Relaxed structures from a DFT study of one Ga atom on free-standing pristine monolayer 1H-NbS2

They can include metastable forms and reference structures, such as a clean host or a free molecule. Learned potentials proposed many of the starting structures, and made any amorphous part.

A slab (GaNb16S32), relaxed in rev-vdW-DF2:
49
Lattice="13.3287 0 0 -6.6643 11.543 0 0 0 17" pbc="T T F"
S 1.66 0.977 6.025
S 4.995 0.965 5.991
S 8.324 0.97 6.03
S 11.661 0.963 5.984
S 0.005 3.845 6.006
S 3.323 3.849 6.018
S 6.665 3.847 6.017
S 9.986 3.849 6.03
S -1.672 6.741 6.022
S 1.667 6.733 5.98
S 4.992 6.74 6.017
S 8.326 6.734 5.991
S -3.328 9.617 6.02
S -0.01 9.62 6.022
S 3.337 9.616 6.005
S 6.648 9.617 6.026
Nb -4.998 10.581 7.549
Nb -0.042 1.925 7.572
Nb 3.369 1.919 7.572
Nb 6.636 1.918 7.58
Nb 10.038 1.901 7.58
Nb -1.645 4.796 7.573
Nb 1.657 4.838 7.573
Nb 5.002 4.808 7.574
Nb 8.321 4.837 7.58
Nb -3.357 7.673 7.572
Nb 0.04 7.672 7.572
Nb 3.303 7.688 7.573
Nb 6.686 7.665 7.572
Nb -1.66 10.614 7.572
Nb 1.688 10.57 7.572
Nb 4.976 10.616 7.572
S 1.661 0.969 9.134
S 8.324 0.968 9.127
S 0.005 3.845 9.143
S 3.323 3.849 9.131
S 6.664 3.848 9.14
S 9.988 3.85 9.128
S -1.672 6.74 9.126
S 4.992 6.74 9.132
S -3.333 9.619 9.139
S -0.008 9.62 9.125
S 3.337 9.616 9.143
S 6.656 9.619 9.133
S 4.996 0.966 9.165
S 11.662 0.962 9.171
S 1.666 6.734 9.167
S 8.326 6.734 9.165
Ga -5.01 10.588 11.02

A slab (GaNb16S32), relaxed in rev-vdW-DF2:
49
Lattice="13.3287 0 0 -6.6643 11.543 0 0 0 17" pbc="T T F"
S 1.67 0.96 6.036
S 5.016 0.953 6.001
S 8.328 0.958 6.015
S 11.674 0.956 6.021
S 0.009 3.846 5.99
S 6.676 3.84 5.978
S 3.34 3.85 6.02
S 10 3.851 6.017
S -1.665 6.73 6.018
S 1.678 6.727 6.007
S 4.999 6.725 6.018
S 8.348 6.722 6.001
S -3.318 9.61 5.987
S 0.004 9.62 6.021
S 3.338 9.611 5.99
S 6.669 9.616 6.039
Nb 3.384 1.917 7.567
Nb 9.999 1.919 7.565
Nb 0.001 1.956 7.569
Nb 6.664 1.95 7.572
Nb -1.634 4.787 7.572
Nb 1.661 4.799 7.573
Nb 5.054 4.779 7.571
Nb 8.305 4.797 7.571
Nb 6.693 7.649 7.566
Nb -3.337 7.707 7.573
Nb 0.022 7.68 7.572
Nb 3.341 7.705 7.573
Nb -4.94 10.55 7.568
Nb -1.681 10.58 7.574
Nb 1.704 10.568 7.573
Nb 4.968 10.566 7.568
S 1.675 0.959 9.131
S 5.019 0.955 9.144
S 8.328 0.959 9.128
S 11.67 0.958 9.145
S 3.343 3.85 9.125
S 9.998 3.851 9.125
S -1.665 6.729 9.128
S 1.679 6.726 9.14
S 5.001 6.723 9.127
S 8.347 6.719 9.144
S 0.005 9.62 9.126
S 6.671 9.613 9.129
S 0.01 3.846 9.162
S 6.676 3.84 9.166
S -3.317 9.61 9.165
S 3.338 9.61 9.162
Ga -6.641 11.525 11.022

A slab (GaNb16S32), relaxed in rev-vdW-DF2:
49
Lattice="13.3287 0 0 -6.6643 11.543 0 0 0 17" pbc="T T F"
S 1.659 0.926 6.039
S 5 0.92 5.986
S 8.323 0.93 6.022
S 11.655 0.921 5.99
S -0.001 3.811 6.021
S 3.323 3.814 6.031
S 6.671 3.808 6
S 9.982 3.812 6.012
S -1.675 6.705 6.02
S 1.662 6.699 5.99
S 4.995 6.704 6.02
S 8.329 6.693 5.979
S -3.327 9.577 6.001
S -0.012 9.584 6.015
S 3.332 9.583 6.007
S 6.653 9.579 6.013
Nb -0.043 1.877 7.567
Nb 3.378 1.865 7.566
Nb 6.636 1.892 7.572
Nb 10.024 1.883 7.572
Nb -1.679 4.77 7.566
Nb 1.657 4.808 7.567
Nb 5.034 4.769 7.564
Nb 8.321 4.803 7.571
Nb 0.021 7.645 7.573
Nb 6.709 7.639 7.571
Nb -3.372 7.652 7.571
Nb 3.314 7.653 7.572
Nb -4.985 10.499 7.566
Nb 1.673 10.53 7.572
Nb -1.68 10.559 7.573
Nb 4.999 10.555 7.573
S 1.662 0.923 9.126
S 8.323 0.93 9.123
S -0.003 3.812 9.144
S 3.329 3.814 9.132
S 6.673 3.81 9.142
S 9.981 3.813 9.131
S -1.676 6.704 9.123
S 4.997 6.703 9.122
S -3.328 9.574 9.143
S -0.012 9.584 9.131
S 3.333 9.581 9.139
S 6.654 9.576 9.131
S 5 0.921 9.163
S 11.655 0.921 9.161
S 1.663 6.699 9.16
S 8.329 6.693 9.166
Ga 1.685 2.826 11.021

A slab (GaNb16S32), relaxed in rev-vdW-DF2:
49
Lattice="13.3287 0 0 -6.6643 11.543 0 0 0 17" pbc="T T F"
S 10.985 0.514 6.287
Ga -0.413 1.501 6.377
S -0.222 3.781 6.624
S 1.748 0.894 6.843
S 8.129 0.898 6.929
S 9.949 3.866 6.893
S 6.657 9.568 6.903
S 8.277 6.717 7.001
S 3.172 9.361 7
S -3.313 9.585 7.002
S 4.982 0.965 7.088
S 6.539 3.833 7.094
S -1.614 6.748 7.078
S -0.033 9.522 7.09
S 4.86 6.61 7.194
S 1.603 6.493 7.59
S 2.86 3.861 7.65
Nb 9.887 1.869 8.302
Nb 4.885 10.483 8.31
Nb -1.697 4.79 8.513
Nb -5.001 10.52 8.519
Nb 6.669 1.926 8.647
Nb 0.716 2.698 8.601
Nb 8.296 4.801 8.55
Nb -3.385 7.683 8.568
Nb 6.624 7.656 8.57
Nb -1.678 10.532 8.634
Nb 1.629 10.566 8.575
Nb 3.572 1.831 8.802
Nb 4.993 4.725 8.81
Nb -0.043 7.747 8.809
Nb 3.356 7.713 8.821
S 12.058 1.206 9.213
Nb 2.051 5.061 9.711
S 10.021 3.756 9.994
S 6.598 9.693 10.008
S 1.729 0.943 10.09
S 8.47 0.981 10.077
S 8.302 6.715 10.126
S -3.396 9.601 10.146
S 3.43 9.796 10.139
S 6.791 3.825 10.231
S -1.767 6.695 10.186
S -0.01 9.716 10.249
S 5.137 0.862 10.312
S -0.061 4.127 10.335
S 5.064 6.735 10.298
S 3.672 3.688 10.713
S 1.634 7.174 10.655

A slab (GaNb16S32), relaxed in rev-vdW-DF2:
49
Lattice="13.3287 0 0 -6.6643 11.543 0 0 0 17" pbc="T T F"
S 1.684 0.916 6.027
S 5.017 0.913 5.988
S 8.35 0.918 6.019
S 11.682 0.908 5.997
S 0.026 3.809 5.993
S 3.345 3.81 5.993
S 6.688 3.808 5.992
S 10.01 3.808 5.998
S -1.647 6.689 6.02
S 1.688 6.683 5.991
S 5.016 6.689 6.022
S 8.349 6.682 5.995
S -3.309 9.576 5.987
S 0.014 9.58 5.993
S 3.357 9.577 5.986
S 6.675 9.577 5.994
Nb -0.006 1.898 7.545
Nb 3.389 1.899 7.557
Nb 6.664 1.893 7.56
Nb 10.041 1.893 7.563
Nb -1.644 4.736 7.563
Nb 5.023 4.736 7.565
Nb 1.696 4.77 7.562
Nb 8.351 4.761 7.568
Nb -3.334 7.664 7.561
Nb 0.051 7.659 7.563
Nb 3.333 7.669 7.563
Nb 6.709 7.66 7.565
Nb -4.973 10.491 7.559
Nb -1.646 10.536 7.561
Nb 1.699 10.506 7.563
Nb 5.018 10.522 7.562
S 1.686 0.917 9.109
S 5.018 0.914 9.133
S 8.346 0.92 9.107
S 11.68 0.909 9.145
S 0.026 3.81 9.149
S 3.348 3.808 9.136
S 6.686 3.806 9.139
S 10.008 3.809 9.136
S -1.649 6.691 9.107
S 1.689 6.684 9.137
S 5.017 6.689 9.11
S 8.349 6.683 9.137
S -3.309 9.576 9.136
S 0.012 9.581 9.132
S 3.357 9.576 9.142
S 6.678 9.576 9.136
Ga 0.054 1.861 11.014

A slab (GaNb16S32), relaxed in rev-vdW-DF2:
49
Lattice="13.3287 0 0 -6.6643 11.543 0 0 0 17" pbc="T T F"
Ga 0 1.891 5.981
S 3.342 3.819 7.841
S 10.01 3.815 7.831
S 0.015 9.586 7.834
S 6.672 9.587 7.843
S 1.676 0.928 7.865
S 5.005 0.93 7.88
S 8.347 0.924 7.856
S 11.667 0.929 7.869
S 0.007 3.822 7.86
S 6.67 3.821 7.871
S -1.649 6.696 7.855
S 1.672 6.701 7.869
S 5.007 6.7 7.862
S 8.335 6.701 7.877
S -3.326 9.591 7.874
S 3.339 9.592 7.863
Nb 3.35 1.921 9.43
Nb 6.707 1.883 9.429
Nb 9.984 1.926 9.428
Nb 8.383 4.746 9.422
Nb -1.688 4.777 9.427
Nb 1.704 4.771 9.429
Nb 4.99 4.77 9.422
Nb -3.292 7.649 9.428
Nb 0.001 7.69 9.427
Nb 3.345 7.667 9.427
Nb 6.667 7.684 9.423
Nb -5.004 10.524 9.432
Nb -1.614 10.52 9.429
Nb 1.655 10.541 9.427
Nb 5.022 10.517 9.43
Nb 0.011 1.899 9.453
S 1.679 0.926 10.982
S 5.004 0.929 10.976
S 8.349 0.923 10.997
S 11.661 0.926 10.975
S 0.005 3.828 10.982
S 3.34 3.82 11.006
S 6.67 3.822 10.975
S 10.011 3.815 11.015
S -1.647 6.695 10.997
S 1.67 6.701 10.983
S 5.007 6.699 10.984
S 8.335 6.701 10.969
S -3.325 9.591 10.982
S 0.017 9.585 11.019
S 3.338 9.592 10.989
S 6.672 9.587 11.007
